Relaxed structures from a DFT study of AlCl3 adsorbed on bare anatase TiO2(001)

They can include metastable forms and reference structures, such as a clean host or a free molecule. Learned potentials proposed many of the starting structures, and made any amorphous part.

A slab (1 Al, 3 Cl, 72 O and 36 Ti atoms), relaxed in r2SCAN+rVV10 with the first 54 atoms held:
112
Lattice="11.3252 0 0 0 11.3252 0 0 0 29" pbc="T T F"
O 3.769 2.027 5
O 7.544 2.027 5
O 11.319 2.027 5
O 3.769 5.802 5
O 7.544 5.802 5
O 11.319 5.802 5
O 3.769 9.577 5
O 7.544 9.577 5
O 11.319 9.577 5
Ti 3.769 3.681 5.552
Ti 7.544 3.681 5.552
Ti 11.319 3.681 5.552
Ti 3.769 7.456 5.552
Ti 7.544 7.456 5.552
Ti 11.319 7.456 5.552
Ti 3.769 11.231 5.552
Ti 7.544 11.231 5.552
Ti 11.319 11.231 5.552
O 1.882 0.134 5.915
O 5.657 0.134 5.915
O 9.432 0.134 5.915
O 1.882 3.909 5.915
O 5.657 3.909 5.915
O 9.432 3.909 5.915
O 1.882 7.684 5.915
O 5.657 7.684 5.915
O 9.432 7.684 5.915
O 3.769 3.637 7.476
O 7.544 3.637 7.476
O 11.319 3.637 7.476
O 3.769 7.412 7.476
O 7.544 7.412 7.476
O 11.319 7.412 7.476
O 3.769 11.187 7.476
O 7.544 11.187 7.476
O 11.319 11.187 7.476
Ti 1.881 3.761 7.87
Ti 5.657 3.761 7.87
Ti 9.432 3.761 7.87
Ti 1.881 7.536 7.87
Ti 5.657 7.536 7.87
Ti 9.432 7.536 7.87
Ti 1.881 11.311 7.87
Ti 5.657 11.311 7.87
Ti 9.432 11.311 7.87
O 1.881 1.839 8.29
O 5.657 1.839 8.29
O 9.432 1.839 8.29
O 1.881 5.614 8.29
O 5.657 5.614 8.29
O 9.432 5.614 8.29
O 1.881 9.389 8.29
O 5.657 9.389 8.29
O 9.432 9.389 8.29
O 5.657 7.526 9.793
O 1.922 3.713 9.875
O 5.657 3.724 9.884
O 9.391 3.713 9.875
O 1.878 7.495 9.86
O 9.436 7.495 9.86
O 1.875 11.286 9.859
O 5.657 11.277 9.859
O 9.439 11.286 9.859
Ti 1.858 9.406 10.246
Ti 5.657 9.403 10.23
Ti 9.456 9.406 10.246
Ti 1.921 1.865 10.305
Ti 5.657 1.872 10.285
Ti 9.393 1.865 10.305
Ti 1.92 5.626 10.308
Ti 9.395 5.626 10.308
Ti 5.657 5.658 10.267
O 3.763 9.304 10.627
O 7.551 9.303 10.627
O 11.32 9.304 10.642
O 3.789 1.725 10.722
O 7.525 1.724 10.722
O 11.32 1.792 10.736
O 11.32 5.497 10.689
O 3.782 5.578 10.695
O 7.532 5.578 10.695
O 5.657 6.307 12.066
O 1.875 9.546 12.189
O 5.657 9.451 12.185
O 9.439 9.545 12.189
O 1.953 1.944 12.309
O 5.657 1.938 12.304
O 9.362 1.943 12.309
O 1.902 5.798 12.259
O 9.412 5.798 12.258
Ti 3.76 9.404 12.527
Ti 7.554 9.403 12.527
Ti 11.319 1.785 12.628
Ti 11.32 5.542 12.585
Ti 11.32 9.342 12.589
Ti 3.784 1.523 12.715
Ti 7.53 1.523 12.715
Ti 3.816 6.1 12.656
Ti 7.499 6.1 12.655
O 11.32 0.113 13.141
O 11.32 3.863 13.095
O 11.32 7.695 13.119
O 3.787 11.178 13.164
O 7.527 11.178 13.165
O 3.697 7.816 13.342
O 7.617 7.816 13.342
O 4.292 4.91 13.819
O 7.023 4.907 13.815
Al 5.658 4.219 14.734
Cl 4.023 2.335 14.892
Cl 7.299 2.334 14.893
Cl 5.66 4.806 16.749

A slab (1 Al, 3 Cl, 72 O and 36 Ti atoms), relaxed in r2SCAN+rVV10 with the first 54 atoms held:
112
Lattice="11.3252 0 0 0 11.3252 0 0 0 29" pbc="T T F"
O 3.769 2.027 5
O 7.544 2.027 5
O 11.319 2.027 5
O 3.769 5.802 5
O 7.544 5.802 5
O 11.319 5.802 5
O 3.769 9.577 5
O 7.544 9.577 5
O 11.319 9.577 5
Ti 3.769 3.681 5.552
Ti 7.544 3.681 5.552
Ti 11.319 3.681 5.552
Ti 3.769 7.456 5.552
Ti 7.544 7.456 5.552
Ti 11.319 7.456 5.552
Ti 3.769 11.231 5.552
Ti 7.544 11.231 5.552
Ti 11.319 11.231 5.552
O 1.882 0.134 5.915
O 5.657 0.134 5.915
O 9.432 0.134 5.915
O 1.882 3.909 5.915
O 5.657 3.909 5.915
O 9.432 3.909 5.915
O 1.882 7.684 5.915
O 5.657 7.684 5.915
O 9.432 7.684 5.915
O 3.769 3.637 7.476
O 7.544 3.637 7.476
O 11.319 3.637 7.476
O 3.769 7.412 7.476
O 7.544 7.412 7.476
O 11.319 7.412 7.476
O 3.769 11.187 7.476
O 7.544 11.187 7.476
O 11.319 11.187 7.476
Ti 1.881 3.761 7.87
Ti 5.657 3.761 7.87
Ti 9.432 3.761 7.87
Ti 1.881 7.536 7.87
Ti 5.657 7.536 7.87
Ti 9.432 7.536 7.87
Ti 1.881 11.311 7.87
Ti 5.657 11.311 7.87
Ti 9.432 11.311 7.87
O 1.881 1.839 8.29
O 5.657 1.839 8.29
O 9.432 1.839 8.29
O 1.881 5.614 8.29
O 5.657 5.614 8.29
O 9.432 5.614 8.29
O 1.881 9.389 8.29
O 5.657 9.389 8.29
O 9.432 9.389 8.29
O 9.439 7.526 9.795
O 1.816 3.709 9.873
O 5.722 3.71 9.872
O 9.436 3.727 9.886
O 1.935 7.495 9.853
O 5.59 7.499 9.854
O 1.857 11.286 9.864
O 5.667 11.29 9.859
O 9.441 11.28 9.864
Ti 9.424 9.407 10.243
Ti 1.829 1.863 10.309
Ti 5.702 1.869 10.306
Ti 9.44 1.882 10.283
Ti 1.878 5.634 10.281
Ti 5.687 5.644 10.287
Ti 9.405 5.673 10.25
Ti 1.896 9.408 10.254
Ti 5.637 9.414 10.254
O 7.535 5.686 10.626
O 11.32 5.658 10.623
O 3.763 9.334 10.642
O 7.534 9.271 10.614
O 11.324 9.262 10.631
O 7.598 1.719 10.747
O 3.759 1.784 10.714
O 3.776 5.471 10.678
O 11.276 1.715 10.773
O 9.411 6.17 12.082
O 1.87 5.732 12.234
O 9.431 9.389 12.191
O 1.884 9.463 12.201
O 5.64 9.505 12.191
O 1.828 1.905 12.314
O 5.69 1.898 12.289
O 5.692 5.704 12.259
O 9.471 2.013 12.48
Ti 11.283 5.89 12.544
Ti 7.528 9.279 12.532
Ti 11.32 9.273 12.536
Ti 3.761 1.731 12.616
Ti 3.778 5.493 12.579
Ti 7.598 5.768 12.641
Ti 3.768 9.283 12.581
Ti 7.507 1.54 12.723
Ti 0.026 1.474 12.774
O 7.893 3.986 12.773
O 3.757 0.06 13.13
O 3.765 3.823 13.106
O 3.78 7.62 13.092
O 11.319 11.111 13.127
O 7.554 11.172 13.066
O 10.867 4.3 13.182
O 7.44 7.667 13.205
O 0.045 7.654 13.274
Al 9.34 3.574 13.786
Cl 7.786 2.186 14.996
Cl 11.042 2.2 15.005
Cl 8.744 5.453 15.004

A slab (72 O and 36 Ti atoms), relaxed in r2SCAN+rVV10 with the first 54 atoms held:
108
Lattice="11.3252 0 0 0 11.3252 0 0 0 25" pbc="T T F"
O 3.769 2.027 5
O 7.544 2.027 5
O 11.319 2.027 5
O 3.769 5.802 5
O 7.544 5.802 5
O 11.319 5.802 5
O 3.769 9.577 5
O 7.544 9.577 5
O 11.319 9.577 5
Ti 3.769 3.681 5.552
Ti 7.544 3.681 5.552
Ti 11.319 3.681 5.552
Ti 3.769 7.456 5.552
Ti 7.544 7.456 5.552
Ti 11.319 7.456 5.552
Ti 3.769 11.231 5.552
Ti 7.544 11.231 5.552
Ti 11.319 11.231 5.552
O 1.882 0.134 5.915
O 5.657 0.134 5.915
O 9.432 0.134 5.915
O 1.882 3.909 5.915
O 5.657 3.909 5.915
O 9.432 3.909 5.915
O 1.882 7.684 5.915
O 5.657 7.684 5.915
O 9.432 7.684 5.915
O 3.769 3.637 7.476
O 7.544 3.637 7.476
O 11.319 3.637 7.476
O 3.769 7.412 7.476
O 7.544 7.412 7.476
O 11.319 7.412 7.476
O 3.769 11.187 7.476
O 7.544 11.187 7.476
O 11.319 11.187 7.476
Ti 1.881 3.761 7.87
Ti 5.657 3.761 7.87
Ti 9.432 3.761 7.87
Ti 1.881 7.536 7.87
Ti 5.657 7.536 7.87
Ti 9.432 7.536 7.87
Ti 1.881 11.311 7.87
Ti 5.657 11.311 7.87
Ti 9.432 11.311 7.87
O 1.881 1.839 8.29
O 5.657 1.839 8.29
O 9.432 1.839 8.29
O 1.881 5.614 8.29
O 5.657 5.614 8.29
O 9.432 5.614 8.29
O 1.881 9.389 8.29
O 5.657 9.389 8.29
O 9.432 9.389 8.29
O 1.882 3.726 9.857
O 5.656 3.726 9.857
O 9.431 3.726 9.857
O 1.881 7.501 9.857
O 5.656 7.501 9.856
O 9.431 7.501 9.857
O 1.882 11.276 9.857
O 5.656 11.276 9.857
O 9.431 11.276 9.857
Ti 1.882 1.875 10.276
Ti 5.656 1.875 10.276
Ti 9.431 1.875 10.276
Ti 1.881 5.651 10.276
Ti 5.656 5.651 10.276
Ti 9.431 5.651 10.276
Ti 1.882 9.425 10.276
Ti 5.657 9.425 10.276
Ti 9.431 9.425 10.276
O 3.769 1.746 10.669
O 7.544 1.746 10.669
O 11.319 1.746 10.669
O 3.769 5.522 10.668
O 7.544 5.522 10.668
O 11.319 5.521 10.668
O 3.769 9.294 10.669
O 7.544 9.294 10.669
O 11.319 9.295 10.669
O 1.881 2.025 12.232
O 5.656 2.025 12.231
O 9.432 2.025 12.232
O 1.881 5.801 12.231
O 5.656 5.801 12.231
O 9.432 5.801 12.231
O 1.881 9.574 12.232
O 5.657 9.574 12.231
O 9.432 9.574 12.232
Ti 3.769 1.794 12.592
Ti 7.544 1.794 12.592
Ti 11.319 1.793 12.593
Ti 3.769 5.569 12.591
Ti 7.543 5.569 12.592
Ti 11.319 5.568 12.592
Ti 3.769 9.342 12.593
Ti 7.544 9.343 12.592
Ti 11.319 9.343 12.592
O 3.769 0.142 13.146
O 7.544 0.142 13.146
O 11.319 0.142 13.147
O 3.769 3.917 13.146
O 7.543 3.917 13.146
O 11.319 3.917 13.146
O 3.77 7.691 13.146
O 7.544 7.691 13.146
O 11.319 7.692 13.147
